Relaxed point defects in YVO4 (I41/a)

Each is one defect in a periodic cell, named by the atoms that it adds and removes. Nearby atoms may have rearranged, and its site needn't be the most stable one. Unless it was free, the lattice is the bulk crystal's, which may come from another functional.

One O vacancy (O39V10Y10, charge +2), loosely relaxed in r2SCAN:
59
Lattice="7.5419 2.514 -5.6017 -2.514 7.5419 -5.6017 7.5419 2.514 5.6017" pbc="T T T"
O 4.197 7.429 -7.863
Y 7.612 6.286 -7.073
V 4.657 8.212 -6.454
O 6.329 8.113 -6.171
O 1.278 8.075 -6.084
O 3.79 9.625 -6.129
O 8.794 9.56 -6.083
O 3.83 7.174 -5.215
O 1.298 5.61 -5.056
O 6.349 5.566 -5.135
O -1.339 7.008 -5.07
O 8.766 7.016 -5.132
O 11.329 10.577 -5.106
Y 7.562 3.816 -4.303
Y 2.506 3.777 -4.196
V 5.087 6.241 -4.209
V -0.049 6.279 -4.181
V 10.029 6.281 -4.208
Y 7.576 8.844 -4.237
V 10.111 11.338 -4.162
Y 2.381 8.868 -4.148
O 5.927 2.52 -3.279
O -0.789 5.001 -3.307
O 4.323 5.032 -3.306
O 9.335 4.969 -3.304
O 5.76 7.517 -3.326
O 10.753 7.557 -3.293
O 9.313 10.063 -3.285
O 0.512 7.575 -3.178
O 8.21 7.502 -2.381
O 3.197 7.576 -2.368
O 3.305 2.53 -2.349
O 6.863 4.91 -2.315
O 1.79 5.026 -2.333
O 11.836 5.071 -2.289
O 13.323 7.584 -2.32
O 6.822 10 -2.311
V 2.544 1.253 -1.449
Y 5.035 3.772 -1.415
V 7.528 6.238 -1.416
V 2.508 6.304 -1.411
V 12.583 6.35 -1.384
Y 9.875 8.681 -1.444
Y 5.01 8.802 -1.417
Y 10.166 3.869 -1.304
O 1.277 1.995 -0.542
O 3.805 5.578 -0.539
O 8.87 5.624 -0.508
O 13.878 5.589 -0.531
O 6.264 7.008 -0.536
O 11.339 7.133 -0.448
O 8.844 3.073 0.435
O 3.794 3.079 0.489
O 6.292 4.532 0.473
O 11.38 4.582 0.508
V 7.55 3.759 1.368
Y 5.007 6.256 1.375
O 6.811 2.452 2.239
O 8.298 5.024 2.29

One O vacancy (O39V10Y10), loosely relaxed in r2SCAN:
59
Lattice="7.5419 2.514 -5.6017 -2.514 7.5419 -5.6017 7.5419 2.514 5.6017" pbc="T T T"
O 4.231 7.414 -7.957
Y 7.524 6.324 -7.02
V 4.946 8.725 -7.036
O 6.339 8.138 -6.172
O 1.244 8.057 -6.089
O 8.792 9.542 -6.086
O 3.74 9.567 -6.1
O 1.258 5.578 -5.074
O 6.291 5.58 -5.148
O -1.332 7.049 -5.063
O 3.736 7.025 -5.098
O 8.76 7.004 -5.093
O 11.312 10.562 -5.135
Y 7.51 3.839 -4.258
Y 2.517 3.79 -4.19
V -0.038 6.305 -4.185
V 5.012 6.29 -4.205
V 10.037 6.252 -4.198
Y 2.51 8.81 -4.218
Y 7.517 8.8 -4.227
V 10.094 11.301 -4.156
O 9.322 4.948 -3.292
O -0.8 5.049 -3.277
O 4.327 4.966 -3.309
O 10.774 7.513 -3.286
O 5.757 7.561 -3.3
O 9.291 10.021 -3.301
O 5.945 2.457 -3.23
O 0.648 7.584 -3.238
O 3.304 2.516 -2.337
O 1.776 5.015 -2.308
O 6.851 4.974 -2.298
O 11.852 4.999 -2.297
O 13.321 7.549 -2.33
O 3.241 7.551 -2.33
O 8.261 7.554 -2.318
O 6.796 10.035 -2.312
V 2.517 1.265 -1.424
Y 5.062 3.751 -1.398
V 2.517 6.286 -1.395
V 7.542 6.286 -1.393
V 12.576 6.3 -1.405
Y 5.019 8.799 -1.405
Y 10.038 8.789 -1.412
Y 10.121 3.81 -1.347
O 1.243 2.016 -0.527
O 3.797 5.537 -0.509
O 8.853 5.587 -0.498
O 13.858 5.563 -0.5
O 6.259 7.03 -0.496
O 11.292 7.03 -0.502
O 3.782 3.032 0.489
O 8.823 3.077 0.463
O 6.277 4.528 0.492
O 11.354 4.536 0.527
V 7.546 3.782 1.398
Y 4.992 6.273 1.397
O 6.813 2.488 2.29
O 8.286 5.072 2.3

One O vacancy (O111V28Y28, charge +1, atomic moments summing to 0.8 μB), relaxed in r2SCAN:
167
Lattice="0 -5.0279 -11.2035 -2.514 12.5698 -5.6017 12.5698 -2.514 5.6017" pbc="T T T"
V -0.06 6.312 -15.397
O -0.871 5.106 -14.464
O 1.751 5.043 -13.501
V 2.518 1.291 -12.608
Y -0.025 3.81 -12.615
Y 5.055 3.784 -12.597
V 2.515 6.289 -12.578
O -1.236 5.688 -11.85
O 3.784 0.544 -11.698
O 1.236 2.02 -11.703
O 3.82 5.564 -11.695
O 1.265 7.062 -11.66
O -1.227 8.113 -10.761
O 3.784 -1.977 -10.7
O 1.229 -0.518 -10.693
O 8.811 3.003 -10.698
O -1.237 3.098 -10.736
O 3.822 3.073 -10.705
O 1.248 4.541 -10.718
O 6.42 4.547 -10.624
Y -0.023 -3.647 -9.9
Y 5.005 -3.771 -9.8
V 2.508 -1.251 -9.786
Y 0.007 1.288 -9.814
Y 5.022 1.263 -9.814
V 2.528 3.802 -9.809
Y -0.017 6.309 -9.828
Y 5.058 6.289 -9.789
V 7.635 3.753 -9.702
O 1.791 -2.556 -8.878
O 6.797 -2.563 -8.912
O 3.245 0.028 -8.888
O 8.255 -0.044 -8.893
O 1.8 2.517 -8.91
O 6.82 2.467 -8.902
O 3.281 5.061 -8.886
O 1.787 7.536 -8.887
O -1.769 10.088 -8.887
O 3.064 -4.985 -8.797
O 8.682 4.867 -8.718
O 5.72 -5 -7.909
O 9.328 -2.556 -7.897
O 4.314 -2.521 -7.897
O 0.746 0.02 -7.915
O 5.744 0.02 -7.917
O 10.805 -0.001 -7.932
O 9.242 2.285 -7.888
O -0.717 2.501 -7.925
O 4.317 2.498 -7.908
O 5.885 5.015 -7.947
O 0.738 5.07 -7.926
O 4.332 7.519 -7.905
O -0.731 7.551 -7.921
O 0.737 10.105 -7.885
V 9.91 3.685 -7.115
Y 7.54 -3.772 -7.008
V 0.031 -1.261 -7.006
V 10.058 -1.26 -7.011
V 5.039 -1.239 -6.979
Y 7.501 1.192 -6.978
Y 2.522 1.28 -6.998
V 0.013 3.787 -7.02
V 5.065 3.779 -7.019
Y 2.518 6.304 -7.005
Y 7.582 6.287 -6.981
V -0.002 8.819 -6.994
V 5.042 8.803 -6.984
Y 2.629 -3.669 -6.911
O 11.342 -7.004 -6.085
O 8.783 -5.546 -6.104
O 6.327 -1.976 -6.093
O 11.338 -1.966 -6.09
O 1.317 -1.944 -6.074
O 3.755 -0.506 -6.084
O 8.791 -0.533 -6.085
O 6.304 3.024 -6.087
O 1.297 3.067 -6.11
O 3.795 4.531 -6.12
O 8.787 4.514 -6.091
O 1.283 8.096 -6.093
O 6.326 8.066 -6.091
O 3.759 9.549 -6.086
O -1.266 9.563 -6.066
O 11.332 -4.466 -5.161
O 6.325 -4.493 -5.092
O 3.786 -2.985 -5.078
O 8.767 -3.046 -5.086
O 1.285 0.549 -5.104
O 6.29 0.507 -5.082
O 3.751 2.004 -5.097
O 8.762 1.983 -5.092
O 1.29 5.578 -5.11
O 6.319 5.561 -5.11
O -1.265 7.019 -5.135
O 3.76 7.036 -5.109
O 8.793 7.034 -5.097
O -1.341 12.109 -5.069
O 1.259 10.616 -5.048
V 5.055 -3.763 -4.177
V 10.061 -3.766 -4.209
Y 7.551 -1.253 -4.178
Y 2.519 -1.217 -4.166
V 0.009 1.276 -4.195
V 5.024 1.272 -4.182
V 10.046 1.264 -4.196
Y 2.529 3.795 -4.211
Y 7.548 3.78 -4.2
V 0.009 6.31 -4.207
V 5.041 6.301 -4.206
V 10.073 6.299 -4.203
Y 2.524 8.82 -4.19
Y 7.554 8.809 -4.197
O 9.411 -5.107 -3.318
O 5.782 -2.492 -3.263
O 10.816 -2.516 -3.293
O 4.289 0.003 -3.258
O 9.341 -0.037 -3.292
O 5.77 2.546 -3.287
O 0.746 2.566 -3.305
O 10.79 2.561 -3.323
O -0.733 5.027 -3.313
O 4.303 5.025 -3.299
O 9.339 5.013 -3.309
O 0.722 7.615 -3.31
O 5.771 7.579 -3.293
O 4.299 10.052 -3.279
O 11.925 -5.128 -2.283
O 8.307 -2.513 -2.306
O 1.77 0.001 -2.288
O 6.815 -0.022 -2.291
O 3.261 2.549 -2.307
O 8.281 2.529 -2.305
O 1.784 5.046 -2.321
O 6.815 5.02 -2.313
O 3.26 7.6 -2.299
O 8.283 7.571 -2.297
O 6.824 10.036 -2.295
Y 10.073 -1.252 -1.398
Y 5.028 -1.243 -1.378
V 2.518 1.283 -1.4
V 7.542 1.261 -1.387
Y 0.007 3.819 -1.435
Y 5.032 3.791 -1.4
Y 10.063 3.771 -1.416
V 7.54 6.294 -1.397
Y 10.051 8.807 -1.39
O 11.308 -3.053 -0.517
O 3.762 0.53 -0.456
O 8.82 0.516 -0.488
O 1.237 2.043 -0.518
O 6.256 1.995 -0.485
O 11.297 1.991 -0.513
O 8.818 5.543 -0.499
O 6.258 7.032 -0.498
O 8.826 -1.992 0.495
O 6.252 -0.513 0.509
O 11.302 -0.522 0.485
O 8.824 3.024 0.478
O 6.253 4.511 0.486
V 7.544 -1.253 1.398
Y 10.061 1.258 1.39
V 7.525 3.739 1.375
Y 10.03 6.224 1.395
O 11.847 -2.525 2.308
O 8.275 0.016 2.313
O 10.803 0.023 3.28
V 10.066 -1.243 4.197

One O vacancy (O39V10Y10, charge +2), relaxed in HSE06:
59
Lattice="7.5419 2.514 -5.6017 -2.514 7.5419 -5.6017 7.5419 2.514 5.6017" pbc="T T T"
O 4.2 7.416 -7.848
Y 7.611 6.287 -7.077
V 4.655 8.198 -6.453
O 6.315 8.113 -6.174
O 3.8 9.611 -6.157
O 1.275 8.091 -6.092
O 8.799 9.548 -6.092
O 3.839 7.171 -5.211
O 6.343 5.577 -5.12
O -1.338 7.006 -5.057
O 8.767 7.004 -5.124
O 11.328 10.589 -5.097
O 1.289 5.626 -5.044
Y 7.558 3.825 -4.315
Y 2.5 3.777 -4.196
V 5.089 6.247 -4.204
V -0.054 6.283 -4.174
V 10.029 6.281 -4.211
Y 7.585 8.847 -4.237
V 10.111 11.338 -4.164
Y 2.384 8.868 -4.144
O 5.913 2.52 -3.294
O -0.784 5.005 -3.315
O 4.334 5.037 -3.318
O 9.345 4.974 -3.318
O 5.755 7.512 -3.33
O 10.74 7.551 -3.303
O 9.328 10.065 -3.298
O 0.5 7.572 -3.177
O 8.204 7.505 -2.366
O 3.19 7.575 -2.357
O 3.289 2.532 -2.336
O 6.877 4.91 -2.305
O 1.797 5.028 -2.323
O 11.849 5.069 -2.282
O 13.309 7.58 -2.311
O 6.837 10.008 -2.303
V 2.545 1.256 -1.445
Y 5.037 3.772 -1.417
V 7.532 6.238 -1.418
V 2.51 6.303 -1.413
V 12.582 6.349 -1.386
Y 9.873 8.681 -1.441
Y 5.016 8.807 -1.415
Y 10.18 3.877 -1.297
O 1.278 1.988 -0.552
O 3.8 5.587 -0.547
O 8.866 5.632 -0.515
O 13.875 5.602 -0.539
O 6.27 6.993 -0.547
O 11.335 7.113 -0.463
O 8.843 3.08 0.439
O 3.794 3.086 0.5
O 6.292 4.515 0.483
O 11.378 4.57 0.52
V 7.553 3.757 1.363
Y 5.008 6.251 1.372
O 6.825 2.456 2.228
O 8.283 5.022 2.28

One O vacancy (O39V10Y10, charge +1, atomic moments summing to 0.9 μB), loosely relaxed in HSE06:
59
Lattice="7.5419 2.514 -5.6017 -2.514 7.5419 -5.6017 7.5419 2.514 5.6017" pbc="T T T"
O 4.171 7.271 -7.879
Y 7.514 6.366 -7.053
V 4.834 8.678 -7.111
O 6.268 8.2 -6.254
O 1.22 8.054 -6.08
O 3.707 9.514 -6.095
O 8.784 9.552 -6.087
O 6.276 5.632 -5.182
O 3.682 6.978 -5.064
O 8.733 7.006 -5.104
O -1.35 7.075 -5.075
O 11.32 10.556 -5.093
O 1.214 5.58 -5.028
Y 7.52 3.919 -4.329
Y 7.496 8.81 -4.257
Y 2.525 3.802 -4.158
V -0.083 6.326 -4.186
V 4.993 6.286 -4.221
V 10.025 6.257 -4.232
Y 2.501 8.816 -4.22
V 10.161 11.283 -4.091
O 4.378 4.95 -3.323
O 9.345 4.968 -3.31
O -0.898 5.119 -3.273
O 10.736 7.49 -3.302
O 5.718 7.551 -3.333
O 9.323 10.014 -3.321
O 0.517 7.58 -3.186
O 6.176 2.339 -3.12
O 3.351 2.495 -2.339
O 6.898 4.925 -2.281
O 1.777 5.034 -2.311
O 11.911 5.016 -2.293
O 8.201 7.529 -2.321
O 13.323 7.545 -2.337
O 3.203 7.562 -2.307
O 6.823 10.048 -2.316
V 2.528 1.27 -1.43
Y 5.065 3.757 -1.387
V 2.502 6.295 -1.39
V 7.545 6.259 -1.388
V 12.604 6.316 -1.401
Y 9.96 8.716 -1.386
Y 5.036 8.801 -1.409
Y 10.234 3.904 -1.297
O 1.262 2.045 -0.563
O 3.779 5.553 -0.517
O 8.883 5.623 -0.501
O 13.88 5.587 -0.506
O 6.26 6.995 -0.513
O 11.307 7.002 -0.511
O 8.854 3.122 0.442
O 3.788 3.049 0.488
O 6.294 4.502 0.49
O 11.479 4.565 0.598
V 7.572 3.792 1.385
Y 4.981 6.223 1.393
O 6.861 2.494 2.257
O 8.278 5.086 2.283

One O vacancy (O39V10Y10), loosely relaxed in HSE06:
59
Lattice="7.5419 2.514 -5.6017 -2.514 7.5419 -5.6017 7.5419 2.514 5.6017" pbc="T T T"
O 4.235 7.396 -7.964
Y 7.532 6.328 -7.017
V 4.947 8.703 -6.999
O 6.378 8.132 -6.166
O 1.239 8.066 -6.099
O 8.805 9.544 -6.093
O 3.714 9.568 -6.1
O 1.249 5.586 -5.068
O 6.287 5.592 -5.136
O -1.336 7.041 -5.053
O 3.714 6.987 -5.068
O 8.769 6.993 -5.087
O 11.309 10.583 -5.127
Y 7.501 3.851 -4.277
Y 2.514 3.794 -4.185
V 10.035 6.249 -4.196
V -0.039 6.301 -4.19
V 5.008 6.283 -4.203
Y 2.513 8.816 -4.227
Y 7.519 8.794 -4.235
V 10.095 11.305 -4.164
O 5.911 2.472 -3.253
O 9.325 4.95 -3.298
O -0.776 5.043 -3.289
O 4.335 4.976 -3.314
O 10.761 7.507 -3.296
O 5.74 7.551 -3.312
O 9.307 10.033 -3.323
O 0.611 7.572 -3.235
O 3.28 2.517 -2.321
O 1.791 5.023 -2.299
O 6.865 4.968 -2.288
O 11.866 5.005 -2.295
O 8.248 7.544 -2.311
O 13.311 7.543 -2.319
O 3.228 7.56 -2.317
O 6.808 10.038 -2.306
V 2.512 1.263 -1.422
Y 5.058 3.75 -1.39
V 2.522 6.293 -1.398
V 7.548 6.281 -1.396
V 12.579 6.299 -1.408
Y 5.029 8.798 -1.41
Y 10.045 8.793 -1.423
Y 10.146 3.828 -1.339
O 1.243 2.002 -0.531
O 3.791 5.559 -0.512
O 8.85 5.593 -0.503
O 13.858 5.574 -0.513
O 6.269 7.016 -0.512
O 11.303 7.017 -0.513
O 3.775 3.041 0.501
O 8.827 3.086 0.461
O 6.28 4.52 0.509
O 11.363 4.536 0.536
V 7.55 3.784 1.389
Y 4.99 6.28 1.402
O 6.831 2.496 2.277
O 8.275 5.061 2.288

One interstitial H atom (HO40V10Y10, charge -1), loosely relaxed in r2SCAN:
61
Lattice="7.5419 2.514 -5.6017 -2.514 7.5419 -5.6017 7.5419 2.514 5.6017" pbc="T T T"
O 4.277 7.5 -7.924
O 5.747 10.064 -7.891
Y 7.57 6.316 -7.007
V 5.001 8.779 -7.004
O 8.481 9.546 -6.222
O 1.266 8.042 -6.109
O 6.234 8.021 -6.067
O 3.732 9.495 -6.081
H 10.059 8.797 -5.211
O 6.34 5.546 -5.119
O 1.295 5.569 -5.09
O -1.314 7.024 -5.115
O 3.73 7.004 -5.088
O 8.786 6.985 -5.091
O 11.321 10.614 -5.096
Y 2.506 3.819 -4.152
Y 7.54 3.772 -4.208
V 10.062 6.245 -4.189
V -0.017 6.294 -4.222
V 5.043 6.276 -4.223
Y 2.516 8.755 -4.15
Y 7.556 8.824 -4.249
V 10.047 11.353 -4.19
O 4.335 4.975 -3.353
O 0.689 7.596 -3.352
O 5.792 2.551 -3.285
O -0.725 5.022 -3.286
O 9.291 4.99 -3.286
O 5.749 7.547 -3.285
O 10.797 7.538 -3.301
O 9.31 10.059 -3.303
O 3.281 2.508 -2.318
O 6.822 5.018 -2.291
O 11.803 5.034 -2.317
O 8.29 7.583 -2.322
O 13.319 7.558 -2.331
O 6.79 10.039 -2.331
O 1.849 4.961 -2.171
O 3.179 7.611 -2.172
V 2.514 1.246 -1.417
Y 5.052 3.758 -1.399
Y 10.033 3.781 -1.399
V 7.564 6.305 -1.402
V 12.565 6.297 -1.414
Y 4.999 8.768 -1.405
Y 10.055 8.798 -1.411
V 2.514 6.287 -1.178
O 4.091 5.539 -0.627
O 1.25 1.99 -0.499
O 8.835 5.589 -0.482
O 13.832 5.554 -0.501
O 11.3 7.044 -0.504
O 6.332 7.062 -0.463
O 3.795 3.005 0.504
O 8.778 3.052 0.516
O 6.305 4.493 0.518
O 11.288 4.542 0.507
Y 5.008 6.263 1.352
V 7.542 3.771 1.461
O 6.783 2.475 2.335
O 8.298 5.069 2.337

One interstitial H atom (HO40V10Y10, atomic moments summing to 0.9 μB), loosely relaxed in r2SCAN:
61
Lattice="7.5419 2.514 -5.6017 -2.514 7.5419 -5.6017 7.5419 2.514 5.6017" pbc="T T T"
O 4.223 7.399 -7.922
Y 7.554 6.295 -7.013
V 4.978 8.681 -6.948
O 1.235 8.014 -6.092
O 6.38 8.049 -6.093
O 3.634 9.535 -6.131
O 8.795 9.527 -6.095
O 1.28 5.516 -5.094
O 6.312 5.528 -5.127
O -1.298 7.014 -5.107
O 3.775 7.029 -5.135
O 8.776 7.014 -5.115
O 11.334 10.551 -5.122
Y 7.542 3.772 -4.283
Y 2.52 3.749 -4.205
V 0 6.283 -4.218
V 5.028 6.26 -4.223
V 10.042 6.266 -4.209
Y 2.521 8.805 -4.242
Y 7.526 8.783 -4.215
V 10.074 11.285 -4.191
O 5.805 2.502 -3.302
O 4.3 4.983 -3.32
O 9.309 4.998 -3.299
O -0.782 5.08 -3.258
O 5.772 7.498 -3.278
O 10.788 7.526 -3.298
O 0.701 7.557 -3.294
O 9.291 10.019 -3.309
O 3.252 2.488 -2.332
O 6.825 4.904 -2.257
O 1.793 4.994 -2.313
O 11.86 5.011 -2.338
O 3.24 7.544 -2.326
O 8.261 7.525 -2.319
O 13.332 7.54 -2.321
O 6.785 10.005 -2.312
O 8.228 2.75 -2.172
H 7.657 3.512 -1.853
V 2.502 1.224 -1.416
Y 4.974 3.732 -1.394
Y 10.168 3.786 -1.386
V 2.523 6.272 -1.403
V 7.547 6.257 -1.398
V 12.585 6.28 -1.413
Y 5.023 8.763 -1.41
Y 10.039 8.767 -1.419
O 1.235 1.987 -0.517
O 3.798 5.54 -0.495
O 8.839 5.538 -0.513
O 13.862 5.524 -0.521
O 6.286 6.995 -0.482
O 11.306 7.011 -0.505
O 3.761 3.007 0.475
O 8.841 3.057 0.511
O 6.268 4.48 0.503
O 11.334 4.515 0.494
V 7.547 3.762 1.414
Y 5.013 6.27 1.416
O 6.824 2.454 2.293
O 8.271 5.07 2.295

One interstitial H atom (HO112V28Y28, charge +1), loosely relaxed in r2SCAN:
169
Lattice="0 -5.0279 -11.2035 -2.514 12.5698 -5.6017 12.5698 -2.514 5.6017" pbc="T T T"
V -0.012 6.311 -15.408
O -0.814 5.121 -14.433
O 1.765 5.018 -13.516
O -1.826 7.781 -13.401
H -2.413 8.579 -13.144
V 2.51 1.263 -12.603
Y 0.006 3.768 -12.611
V 2.508 6.283 -12.601
O 3.785 0.525 -11.696
O 1.228 2 -11.702
O -1.273 5.584 -11.717
O 3.79 5.552 -11.7
O 1.231 7.018 -11.686
O 3.785 -1.991 -10.716
O 1.223 -0.511 -10.715
O 3.788 3.043 -10.709
O 8.823 3.026 -10.702
O -1.241 3.06 -10.723
O 1.223 4.513 -10.713
O 6.281 4.512 -10.704
O -1.217 8.088 -10.686
Y -0.011 -3.726 -9.922
V 2.508 -1.246 -9.813
Y -0.004 1.268 -9.809
Y 5.022 1.26 -9.808
V 2.504 3.774 -9.808
V 7.55 3.767 -9.794
Y 0.006 6.298 -9.783
Y 5.023 6.278 -9.807
O 3.213 -4.986 -8.886
O 1.775 -2.517 -8.9
O 6.81 -2.538 -8.901
O 3.242 0.027 -8.899
O 8.273 0.015 -8.895
O 1.776 2.495 -8.898
O 6.809 2.491 -8.894
O 8.328 5.014 -8.871
O 3.241 5.05 -8.901
O 1.783 7.525 -8.883
O -1.787 10.093 -8.886
O 5.74 -5 -7.902
O 4.318 -2.517 -7.92
O 9.321 -2.533 -7.907
O 0.728 0.001 -7.91
O 5.757 0.03 -7.91
O 10.791 0.036 -7.914
O -0.734 2.486 -7.913
O 4.29 2.485 -7.903
O 9.292 2.455 -7.887
O 5.758 5.035 -7.922
O 0.734 5.053 -7.906
O -0.738 7.533 -7.9
O 4.303 7.52 -7.908
O 0.734 10.081 -7.897
Y 7.538 -3.766 -7.01
Y 2.633 -3.725 -6.969
V 0.016 -1.28 -7.007
V 5.036 -1.243 -6.993
V 10.051 -1.246 -7.011
Y 7.51 1.231 -6.988
Y 2.506 1.256 -6.999
V 10.009 3.726 -7.009
V -0.001 3.769 -7.008
V 5.025 3.762 -7
Y 2.516 6.282 -6.999
Y 7.464 6.287 -7
V 0 8.805 -6.989
V 5.023 8.804 -6.999
O 11.323 -7.023 -6.117
O 8.774 -5.546 -6.105
O 1.288 -1.988 -6.095
O 6.312 -1.982 -6.092
O 11.323 -1.975 -6.093
O 3.744 -0.525 -6.097
O 8.775 -0.521 -6.095
O 1.277 3.04 -6.099
O 6.308 3.037 -6.093
O 3.75 4.502 -6.097
O 8.79 4.474 -6.101
O 1.282 8.069 -6.094
O 6.302 8.065 -6.092
O -1.269 9.548 -6.069
O 3.745 9.538 -6.094
O 6.31 -4.502 -5.101
O 11.324 -4.493 -5.134
O 3.776 -3.018 -5.088
O 8.767 -3.031 -5.104
O 1.271 0.518 -5.106
O 6.292 0.519 -5.102
O 3.746 1.989 -5.107
O 8.778 1.992 -5.105
O 6.302 5.541 -5.103
O 1.277 5.559 -5.106
O -1.277 7.02 -5.121
O 3.75 7.018 -5.107
O 8.782 6.979 -5.109
O 1.261 10.575 -5.088
O -1.296 12.079 -5.104
V 5.044 -3.77 -4.181
V 10.044 -3.773 -4.213
Y 2.513 -1.249 -4.184
Y 7.54 -1.248 -4.193
V -0.002 1.262 -4.201
V 5.018 1.258 -4.192
V 10.052 1.253 -4.195
Y 2.509 3.774 -4.204
Y 7.525 3.759 -4.176
V -0.001 6.296 -4.205
V 5.023 6.283 -4.196
V 10.061 6.281 -4.179
Y 2.519 8.799 -4.197
Y 7.543 8.782 -4.198
O 9.339 -5.065 -3.305
O 5.775 -2.495 -3.274
O 10.806 -2.536 -3.281
O 4.286 -0.021 -3.286
O 9.33 -0.038 -3.295
O 0.729 2.547 -3.303
O 5.759 2.534 -3.288
O 10.796 2.536 -3.302
O -0.743 5.022 -3.3
O 4.289 5.008 -3.29
O 9.324 4.986 -3.295
O 0.718 7.594 -3.306
O 5.759 7.56 -3.291
O 4.288 10.041 -3.29
O 11.874 -5.182 -2.253
O 8.283 -2.501 -2.309
O 1.771 -0.015 -2.308
O 6.806 -0.025 -2.303
O 3.252 2.532 -2.318
O 8.28 2.52 -2.309
O 1.775 5.021 -2.316
O 6.804 5.003 -2.301
O 3.244 7.569 -2.306
O 8.274 7.555 -2.307
O 6.8 10.033 -2.318
Y 5.026 -1.251 -1.393
Y 10.057 -1.262 -1.399
V 2.514 1.262 -1.41
V 7.54 1.25 -1.394
Y -0.006 3.799 -1.42
Y 5.024 3.773 -1.395
Y 10.054 3.762 -1.402
V 7.538 6.282 -1.395
Y 5.029 8.797 -1.401
Y 10.048 8.793 -1.402
O 11.304 -3.075 -0.508
O 3.779 0.52 -0.488
O 8.818 0.513 -0.492
O 1.232 2.02 -0.525
O 6.261 1.991 -0.492
O 11.291 1.984 -0.497
O 8.821 5.548 -0.494
O 6.263 7.023 -0.49
O 8.822 -2.002 0.495
O 6.259 -0.524 0.497
O 11.289 -0.536 0.483
O 8.82 3.033 0.489
O 6.261 4.507 0.495
V 7.543 -1.261 1.396
Y 5.031 1.264 1.39
Y 10.051 1.255 1.392
V 7.542 3.769 1.395
Y 10.053 6.263 1.39
O 11.829 -2.534 2.301
O 8.269 0.017 2.308
O 10.785 0.024 3.281
V 10.044 -1.252 4.181

One interstitial H atom (HO40V10Y10, charge +1), loosely relaxed in HSE06:
61
Lattice="7.5419 2.514 -5.6017 -2.514 7.5419 -5.6017 7.5419 2.514 5.6017" pbc="T T T"
O 4.275 7.464 -7.881
O 5.716 10.277 -7.799
Y 7.555 6.284 -7.03
V 4.977 8.738 -7.018
O 1.271 8.05 -6.102
O 6.253 8.093 -6.128
O 3.765 9.467 -6.116
O 8.768 9.502 -6.101
O 1.252 5.531 -5.083
O 6.291 5.562 -5.139
O -1.286 7.014 -5.106
O 3.738 6.991 -5.09
O 8.76 7 -5.107
O 11.347 10.554 -5.092
Y 7.537 3.799 -4.332
Y 2.515 3.75 -4.198
V -0.01 6.292 -4.205
V 5.015 6.258 -4.213
V 10.046 6.274 -4.218
Y 2.499 8.785 -4.19
Y 7.542 8.795 -4.193
V 10.085 11.282 -4.183
O 5.822 2.472 -3.272
O 4.321 4.971 -3.312
O 9.327 5.009 -3.315
O -0.8 5.099 -3.25
O 5.76 7.499 -3.296
O 10.771 7.539 -3.311
O 0.692 7.563 -3.295
O 9.335 10.012 -3.301
O 3.246 2.491 -2.325
O 6.857 4.857 -2.25
O 1.793 4.998 -2.309
O 11.87 5.016 -2.32
O 3.219 7.543 -2.293
O 8.25 7.517 -2.299
O 13.303 7.555 -2.314
O 6.82 10.01 -2.296
H 7.644 3.54 -1.949
V 2.519 1.23 -1.411
Y 4.953 3.754 -1.405
Y 10.18 3.798 -1.372
V 7.551 6.239 -1.403
V 2.504 6.267 -1.397
V 12.58 6.29 -1.411
Y 10.021 8.748 -1.394
Y 5.028 8.763 -1.408
O 1.242 1.984 -0.538
O 3.784 5.541 -0.508
O 8.833 5.55 -0.515
O 13.854 5.543 -0.53
O 6.286 6.955 -0.504
O 11.296 6.991 -0.512
O 3.78 3.023 0.487
O 8.846 3.063 0.524
O 6.269 4.431 0.492
O 11.348 4.498 0.514
V 7.552 3.753 1.412
Y 5.028 6.232 1.387
O 6.839 2.454 2.286
O 8.246 5.07 2.286

One interstitial H atom (HO40V10Y10, atomic moments summing to 0.9 μB), loosely relaxed in HSE06:
61
Lattice="7.5419 2.514 -5.6017 -2.514 7.5419 -5.6017 7.5419 2.514 5.6017" pbc="T T T"
O 4.238 7.405 -7.912
O 5.708 10.276 -7.77
Y 7.553 6.3 -7.011
V 4.97 8.675 -6.923
O 1.233 8.028 -6.105
O 6.38 8.057 -6.104
O 3.628 9.526 -6.131
O 8.8 9.516 -6.107
O 1.281 5.534 -5.087
O 6.311 5.537 -5.114
O -1.296 7.003 -5.099
O 3.787 7.027 -5.132
O 8.779 6.997 -5.105
O 11.33 10.567 -5.112
Y 7.542 3.771 -4.286
Y 2.515 3.751 -4.207
V 0 6.283 -4.217
V 5.031 6.262 -4.22
V 10.043 6.265 -4.205
Y 2.525 8.81 -4.247
Y 7.527 8.78 -4.223
V 10.071 11.287 -4.193
O 5.79 2.501 -3.314
O 4.305 4.99 -3.33
O 9.322 4.996 -3.309
O -0.76 5.068 -3.276
O 5.757 7.505 -3.291
O 10.776 7.527 -3.305
O 0.693 7.553 -3.303
O 9.302 10.021 -3.321
O 3.241 2.492 -2.321
O 6.826 4.915 -2.255
O 1.806 4.995 -2.302
O 11.868 5.011 -2.326
O 3.23 7.545 -2.317
O 8.251 7.522 -2.31
O 13.319 7.539 -2.309
O 6.8 10.008 -2.305
H 7.661 3.482 -1.841
V 2.503 1.226 -1.418
Y 4.975 3.729 -1.39
Y 10.166 3.78 -1.387
V 2.525 6.273 -1.406
V 7.546 6.255 -1.399
V 12.585 6.281 -1.413
Y 5.024 8.767 -1.411
Y 10.05 8.772 -1.424
O 1.235 1.973 -0.527
O 8.834 5.548 -0.52
O 13.858 5.539 -0.528
O 3.798 5.555 -0.506
O 6.288 6.985 -0.495
O 11.308 6.998 -0.515
O 3.762 3.024 0.487
O 8.827 3.058 0.514
O 6.272 4.475 0.515
O 11.33 4.5 0.5
V 7.546 3.763 1.412
Y 5.008 6.278 1.425
O 6.834 2.462 2.287
O 8.263 5.062 2.291
